Relaxed structures: Pnma Ni2Ge(101) on Fm-3m Cu(111)

2 cells of Ni2Ge(101) on 12 of Cu(111), with [010] along [01-1]; the film is strained by +0.0% and −0.3% in the plane and +0.3% along its normal. The learned potential PET-MAD placed the film on the substrate, for up to three pairs of terminations. DFT then relaxed up to 6 Å on each side of the interface, with the rest of the substrate held and the rest of the film rigid, and the same atoms of each slab alone.

The interface (72 Cu, 24 Ge and 48 Ni atoms), relaxed in r2SCAN+rVV10:
144
Lattice="-3.7859 -6.5574 0 7.5718 -4.3716 0 0 0 38.4" pbc="T T F"
Cu 1.262 -8.019 7.537
Cu 3.787 -8.019 7.537
Cu -2.523 -5.834 7.537
Cu 0.001 -5.834 7.537
Cu 2.524 -5.834 7.537
Cu 5.048 -5.834 7.537
Cu -1.261 -3.648 7.537
Cu 1.262 -3.648 7.537
Cu 3.786 -3.648 7.537
Cu 6.31 -3.648 7.537
Cu 0.001 -1.462 7.537
Cu 2.525 -1.462 7.537
Cu 3.786 -9.477 9.565
Cu 0 -7.291 9.565
Cu 2.524 -7.291 9.565
Cu 5.048 -7.291 9.565
Cu -1.262 -5.106 9.565
Cu 1.262 -5.106 9.565
Cu 3.786 -5.106 9.565
Cu 6.31 -5.106 9.565
Cu 0 -2.92 9.565
Cu 2.524 -2.92 9.565
Cu 5.048 -2.92 9.565
Cu 1.262 -0.734 9.565
Cu 0.005 -8.741 11.597
Cu 2.529 -8.741 11.597
Cu -3.781 -6.555 11.597
Cu -1.257 -6.555 11.597
Cu 1.267 -6.555 11.597
Cu 3.791 -6.555 11.597
Cu -2.519 -4.369 11.597
Cu 0.005 -4.369 11.597
Cu 2.529 -4.369 11.597
Cu 5.053 -4.369 11.597
Cu -1.257 -2.184 11.597
Cu 1.267 -2.184 11.597
Cu -1.247 -8.019 13.63
Cu 3.808 -8.017 13.647
Cu -2.521 -5.827 13.622
Cu 0.016 -5.84 13.629
Cu 2.553 -5.839 13.637
Cu 5.065 -5.837 13.649
Cu -1.253 -3.642 13.624
Cu 1.286 -3.641 13.63
Cu 0.003 -1.453 13.623
Cu 2.536 -10.201 13.67
Cu 1.284 -8.027 13.66
Cu 3.811 -3.646 13.664
Cu -2.568 -7.255 15.617
Cu -1.281 -5.071 15.639
Cu 1.275 -5.099 15.636
Cu -0.03 -2.904 15.641
Cu 3.776 -9.45 15.73
Cu -0.005 -7.301 15.678
Cu 2.535 -7.292 15.686
Cu 5.039 -7.276 15.722
Cu 3.8 -5.095 15.695
Cu 6.29 -5.092 15.731
Cu 2.54 -2.893 15.687
Cu 1.245 -9.456 15.795
Cu -1.336 -6.538 17.578
Cu 0.048 -4.396 17.628
Cu 1.204 -2.121 17.584
Cu 1.289 -6.586 17.658
Cu 2.565 -4.37 17.679
Cu 3.756 -10.903 17.752
Cu 2.539 -8.724 17.83
Cu 5.062 -8.693 17.817
Cu 6.276 -6.588 17.809
Cu 3.729 -6.52 17.761
Cu 5.051 -4.383 17.841
Cu 0.013 -8.739 18.1
Ge -0.12 -6.41 19.564
Ge 1.762 -3.172 19.581
Ni -2.509 -7.247 19.75
Ni 2.579 -10.181 19.846
Ni -0.718 -3.905 19.823
Ni 4.614 -6.987 19.899
Ni 1.907 -7.601 19.963
Ni 3.796 -4.331 19.974
Ge 4.708 -9.298 20.182
Ge 6.662 -5.909 20.158
Ni -0.531 -8.376 20.734
Ni 1.318 -5.085 20.75
Ge 3.181 -6.157 21.533
Ge 1.274 -9.43 21.616
Ni -1.151 -5.842 21.588
Ni 0.731 -2.561 21.59
Ni 3.364 -8.449 21.913
Ni 5.265 -5.176 21.907
Ni -3.549 -6.643 22.018
Ni -1.659 -3.371 22.073
Ni 1.059 -7.1 22.424
Ni 2.933 -3.845 22.424
Ge -1.494 -7.832 22.75
Ge 0.391 -4.547 22.777
Ge -2.735 -4.938 23.508
Ge -0.836 -1.651 23.506
Ni 2.361 -10.057 23.726
Ni 4.236 -6.764 23.712
Ni 0.074 -8.734 24.214
Ni -0.674 -6.131 24.192
Ni 1.959 -5.45 24.232
Ni 1.229 -2.835 24.193
Ge 2.21 -7.778 24.428
Ge 4.1 -4.503 24.428
Ni -3.082 -6.92 24.727
Ni -1.189 -3.641 24.727
Ni 3.966 -8.791 25.65
Ni 5.859 -5.513 25.65
Ge -1.329 -7.917 25.942
Ge 0.564 -4.638 25.942
Ni 0.794 -6.958 26.141
Ni 2.687 -3.679 26.141
Ni 1.54 -9.578 26.157
Ni 3.433 -6.299 26.157
Ni -1.502 -5.633 26.601
Ni 0.391 -2.355 26.601
Ge 3.587 -10.758 26.856
Ge 5.48 -7.479 26.856
Ge 2.375 -7.872 27.631
Ge 4.268 -4.593 27.631
Ni -0.074 -8.642 27.893
Ni 1.819 -5.363 27.893
Ni 4.419 -9.053 28.285
Ni 6.312 -5.774 28.285
Ni -2.522 -7.225 28.452
Ni -0.629 -3.947 28.452
Ge -0.344 -6.297 28.694
Ge 1.549 -3.018 28.694
Ni 2.055 -9.872 28.828
Ni 3.948 -6.594 28.828
Ni 1.457 -7.338 29.706
Ni 3.35 -4.059 29.706
Ni -0.973 -8.119 30.186
Ni -1.801 -5.452 30.247
Ni 0.92 -4.84 30.186
Ni 0.092 -2.174 30.247
Ge 3.732 -10.833 30.392
Ge 5.625 -7.554 30.392
Ni 3.443 -8.482 30.522
Ni 5.336 -5.203 30.522
Ge 1.035 -9.279 30.927
Ge 2.928 -6 30.927

The strained slab of Pnma Ni2Ge(101) alone (24 Ge and 48 Ni atoms), relaxed in r2SCAN+rVV10:
72
Lattice="-3.7859 -6.5574 0 7.5718 -4.3716 0 0 0 25.6" pbc="T T F"
Ge -0.106 -6.449 7.071
Ge 1.787 -3.17 7.071
Ni -2.515 -7.244 7.439
Ni -0.623 -3.966 7.439
Ge -2.782 -4.904 7.511
Ge -0.889 -1.626 7.513
Ni 2.753 -10.286 7.694
Ni 4.646 -7.007 7.694
Ni 1.859 -7.583 7.79
Ni 3.752 -4.304 7.79
Ni -0.558 -8.374 8.305
Ni 1.335 -5.095 8.304
Ge 1.276 -9.432 9.226
Ge 3.168 -6.154 9.226
Ni -1.147 -5.849 9.161
Ni 0.747 -2.571 9.161
Ni 3.485 -8.522 9.45
Ni 5.377 -5.243 9.45
Ni -3.48 -6.69 9.686
Ni -1.586 -3.41 9.686
Ni 1.009 -7.092 10.105
Ni 2.902 -3.813 10.105
Ge -1.456 -7.856 10.362
Ge 0.437 -4.578 10.362
Ge -2.706 -4.951 11.122
Ge -0.813 -1.673 11.122
Ni 2.366 -10.06 11.319
Ni 4.259 -6.782 11.319
Ni -0.665 -6.128 11.818
Ni 1.228 -2.849 11.818
Ni 0.095 -8.749 11.853
Ni 1.988 -5.47 11.853
Ge 2.232 -7.797 12.047
Ge 4.125 -4.518 12.047
Ni -3.067 -6.931 12.342
Ni -1.174 -3.653 12.342
Ni 3.982 -8.803 13.266
Ni 5.875 -5.525 13.266
Ge -1.314 -7.929 13.558
Ge 0.579 -4.65 13.558
Ni 1.555 -9.589 13.773
Ni 0.809 -6.97 13.757
Ni 3.448 -6.311 13.773
Ni 2.702 -3.691 13.757
Ni -1.487 -5.645 14.216
Ni 0.406 -2.366 14.216
Ge 3.602 -10.77 14.471
Ge 5.495 -7.491 14.471
Ge 2.39 -7.883 15.247
Ge 4.283 -4.605 15.247
Ni -0.058 -8.653 15.509
Ni 1.835 -5.375 15.509
Ni 4.435 -9.065 15.9
Ni 6.328 -5.786 15.9
Ni -2.507 -7.237 16.067
Ni -0.614 -3.958 16.067
Ge -0.328 -6.309 16.309
Ge 1.565 -3.03 16.309
Ni 2.071 -9.884 16.444
Ni 3.964 -6.606 16.444
Ni 1.473 -7.35 17.322
Ni 3.366 -4.071 17.322
Ni -0.958 -8.131 17.802
Ni 0.935 -4.852 17.802
Ni -1.785 -5.464 17.863
Ni 0.108 -2.186 17.863
Ge 3.747 -10.845 18.008
Ge 5.64 -7.566 18.008
Ni 3.458 -8.494 18.137
Ni 5.351 -5.215 18.137
Ge 1.05 -9.291 18.543
Ge 2.943 -6.012 18.543

The interface (72 Cu, 24 Ge and 48 Ni atoms), relaxed in r2SCAN+rVV10:
144
Lattice="-3.7859 -6.5574 0 7.5718 -4.3716 0 0 0 38.4" pbc="T T F"
Cu 1.262 -8.019 7.691
Cu 3.787 -8.019 7.691
Cu -2.523 -5.834 7.691
Cu 0.001 -5.834 7.691
Cu 2.524 -5.834 7.691
Cu 5.048 -5.834 7.691
Cu -1.261 -3.648 7.691
Cu 1.262 -3.648 7.691
Cu 3.786 -3.648 7.691
Cu 6.31 -3.648 7.691
Cu 0.001 -1.462 7.691
Cu 2.525 -1.462 7.691
Cu 3.786 -9.477 9.718
Cu 0 -7.291 9.718
Cu 2.524 -7.291 9.718
Cu 5.048 -7.291 9.718
Cu -1.262 -5.106 9.718
Cu 1.262 -5.106 9.718
Cu 3.786 -5.106 9.718
Cu 6.31 -5.106 9.718
Cu 0 -2.92 9.718
Cu 2.524 -2.92 9.718
Cu 5.048 -2.92 9.718
Cu 1.262 -0.734 9.718
Cu 0.005 -8.741 11.751
Cu 2.529 -8.741 11.751
Cu -3.781 -6.555 11.751
Cu -1.257 -6.555 11.751
Cu 1.267 -6.555 11.751
Cu 3.791 -6.555 11.751
Cu -2.519 -4.369 11.751
Cu 0.005 -4.369 11.751
Cu 2.529 -4.369 11.751
Cu 5.053 -4.369 11.751
Cu -1.257 -2.184 11.751
Cu 1.267 -2.184 11.751
Cu -1.253 -8.007 13.787
Cu 1.285 -8.025 13.794
Cu 3.807 -8.021 13.773
Cu -2.509 -5.839 13.79
Cu 0.022 -5.836 13.773
Cu 2.55 -5.835 13.794
Cu 5.066 -5.819 13.8
Cu 6.315 -3.655 13.801
Cu -1.241 -3.643 13.79
Cu 1.265 -3.647 13.787
Cu 3.798 -3.644 13.803
Cu 0.01 -1.457 13.822
Cu 3.772 -9.479 15.796
Cu 0.015 -7.275 15.816
Cu 2.549 -7.295 15.828
Cu 5.052 -7.261 15.793
Cu -1.244 -5.105 15.798
Cu 1.264 -5.111 15.816
Cu 2.483 -2.886 15.803
Cu 3.79 -5.079 15.871
Cu 6.291 -5.083 15.919
Cu 0.003 -2.906 15.889
Cu 5.037 -2.919 15.872
Cu 1.26 -0.728 15.89
Cu 5.013 -8.714 17.723
Cu 2.447 -4.288 17.804
Cu 3.677 -2.152 17.805
Cu 3.799 -10.868 17.921
Cu 2.546 -8.77 17.879
Cu 1.348 -6.603 17.874
Cu 3.825 -6.553 17.875
Cu 6.268 -6.589 17.917
Cu -1.206 -6.531 17.881
Cu 0.011 -4.426 17.882
Cu 4.976 -4.324 18.111
Cu 1.22 -2.158 18.05
Ni 1.098 -8.589 19.781
Ni 2.938 -5.401 19.78
Ge -1.847 -4.767 19.881
Ge -0.363 -1.25 19.921
Ni 0.431 -6.079 19.983
Ni 2.561 -2.938 20.012
Ni -2 -7.045 20.102
Ni 0.048 -3.492 20.106
Ni 3.413 -9.856 20.301
Ni 5.192 -6.779 20.295
Ge 2.919 -7.516 20.544
Ge 4.704 -4.174 20.632
Ge -0.301 -7.824 21.497
Ge 1.576 -4.573 21.496
Ni 1.042 -2.06 21.931
Ni -0.864 -5.333 21.96
Ni 6.265 -5.078 22.146
Ni 1.764 -9.021 22.189
Ni 4.404 -8.373 22.186
Ni 3.646 -5.761 22.188
Ge -2.974 -6.309 22.405
Ge -1.073 -3.019 22.404
Ni 1.217 -6.532 22.748
Ni 3.12 -3.26 22.727
Ni -1.205 -7.327 23.64
Ni 0.694 -4.039 23.64
Ge 2.989 -7.552 23.884
Ge 4.876 -4.271 23.898
Ni 3.213 -9.868 24.127
Ni 5.11 -6.586 24.126
Ni -1.748 -4.832 24.231
Ni 0.138 -1.548 24.213
Ni 0.922 -8.545 24.589
Ni 2.813 -5.269 24.589
Ge 0.308 -6.006 24.856
Ge 2.201 -2.728 24.856
Ge -2.839 -6.392 25.666
Ge -0.946 -3.114 25.666
Ni 4.183 -8.22 25.943
Ni 6.075 -4.942 25.943
Ni -0.749 -7.585 26.314
Ni 1.144 -4.306 26.314
Ni 1.84 -6.896 26.383
Ni 3.733 -3.618 26.383
Ge 2.063 -9.202 26.646
Ge 3.955 -5.923 26.646
Ni -1.298 -5.09 26.864
Ni 0.594 -1.811 26.864
Ni 3.829 -10.219 27.726
Ni 5.722 -6.94 27.726
Ge 0.452 -6.087 28.124
Ge 2.345 -2.808 28.124
Ni 3.241 -7.696 28.327
Ni 5.134 -4.418 28.327
Ni 0.682 -8.404 28.36
Ni 2.575 -5.125 28.36
Ni -1.678 -7.044 28.568
Ni 0.215 -3.765 28.568
Ge -2.261 -4.519 28.984
Ge -0.368 -1.24 28.984
Ni 1.637 -6.769 30.148
Ni 3.53 -3.49 30.148
Ge 2.035 -9.184 30.183
Ge 3.928 -5.905 30.183
Ni -0.599 -5.477 30.318
Ni 1.294 -2.198 30.318
Ni -3.166 -6.18 30.376
Ni -1.273 -2.902 30.376
Ni 3.958 -8.109 30.698
Ni 5.851 -4.83 30.698
Ge -0.512 -7.714 30.751
Ge 1.381 -4.435 30.751

The strained slab of Pnma Ni2Ge(101) alone (24 Ge and 48 Ni atoms), relaxed in r2SCAN+rVV10:
72
Lattice="-3.7859 -6.5574 0 7.5718 -4.3716 0 0 0 24" pbc="T T F"
Ni 1.118 -8.664 6.515
Ni 3.01 -5.386 6.515
Ge -2.024 -4.665 6.538
Ge -0.13 -1.387 6.538
Ni -1.916 -6.913 6.932
Ni 0.657 -6.212 6.867
Ni -0.023 -3.635 6.932
Ni 2.55 -2.933 6.867
Ni 3.443 -10.008 7.14
Ge 3.006 -7.568 7.069
Ni 5.336 -6.729 7.14
Ge 4.898 -4.289 7.07
Ge -0.223 -7.89 8.229
Ge 1.67 -4.611 8.229
Ni -0.837 -5.351 8.642
Ni 1.056 -2.072 8.642
Ni 1.807 -9.06 8.91
Ni 4.388 -8.367 8.879
Ni 3.7 -5.781 8.91
Ni 6.281 -5.088 8.879
Ge -2.949 -6.318 9.163
Ge -1.056 -3.039 9.163
Ni 1.231 -6.543 9.526
Ni 3.124 -3.264 9.526
Ni -1.178 -7.34 10.359
Ni 0.715 -4.061 10.359
Ge 3.011 -7.568 10.593
Ge 4.904 -4.289 10.593
Ni 3.236 -9.881 10.864
Ni 5.129 -6.602 10.864
Ni -1.73 -4.844 10.947
Ni 0.163 -1.566 10.947
Ni 0.939 -8.56 11.318
Ni 2.832 -5.282 11.318
Ge 0.32 -6.016 11.594
Ge 2.213 -2.737 11.594
Ge -2.828 -6.402 12.404
Ge -0.935 -3.123 12.404
Ni 4.194 -8.23 12.681
Ni 6.087 -4.952 12.681
Ni -0.737 -7.595 13.052
Ni 1.852 -6.906 13.121
Ni 1.156 -4.316 13.052
Ni 3.745 -3.628 13.121
Ge 2.074 -9.212 13.384
Ge 3.967 -5.933 13.384
Ni -1.287 -5.1 13.602
Ni 0.606 -1.821 13.602
Ni 3.841 -10.229 14.464
Ni 5.734 -6.95 14.464
Ge 0.463 -6.096 14.862
Ge 2.356 -2.818 14.862
Ni 0.694 -8.414 15.098
Ni 3.252 -7.706 15.065
Ni 2.586 -5.135 15.098
Ni 5.145 -4.428 15.065
Ni -1.666 -7.054 15.306
Ni 0.227 -3.775 15.306
Ge -2.249 -4.528 15.722
Ge -0.356 -1.25 15.722
Ge 2.047 -9.194 16.921
Ni 1.649 -6.779 16.886
Ge 3.939 -5.915 16.921
Ni 3.542 -3.5 16.886
Ni -3.154 -6.19 17.114
Ni -0.588 -5.487 17.056
Ni -1.261 -2.912 17.114
Ni 1.305 -2.208 17.056
Ni 3.97 -8.119 17.437
Ni 5.863 -4.84 17.437
Ge -0.5 -7.724 17.489
Ge 1.393 -4.445 17.489
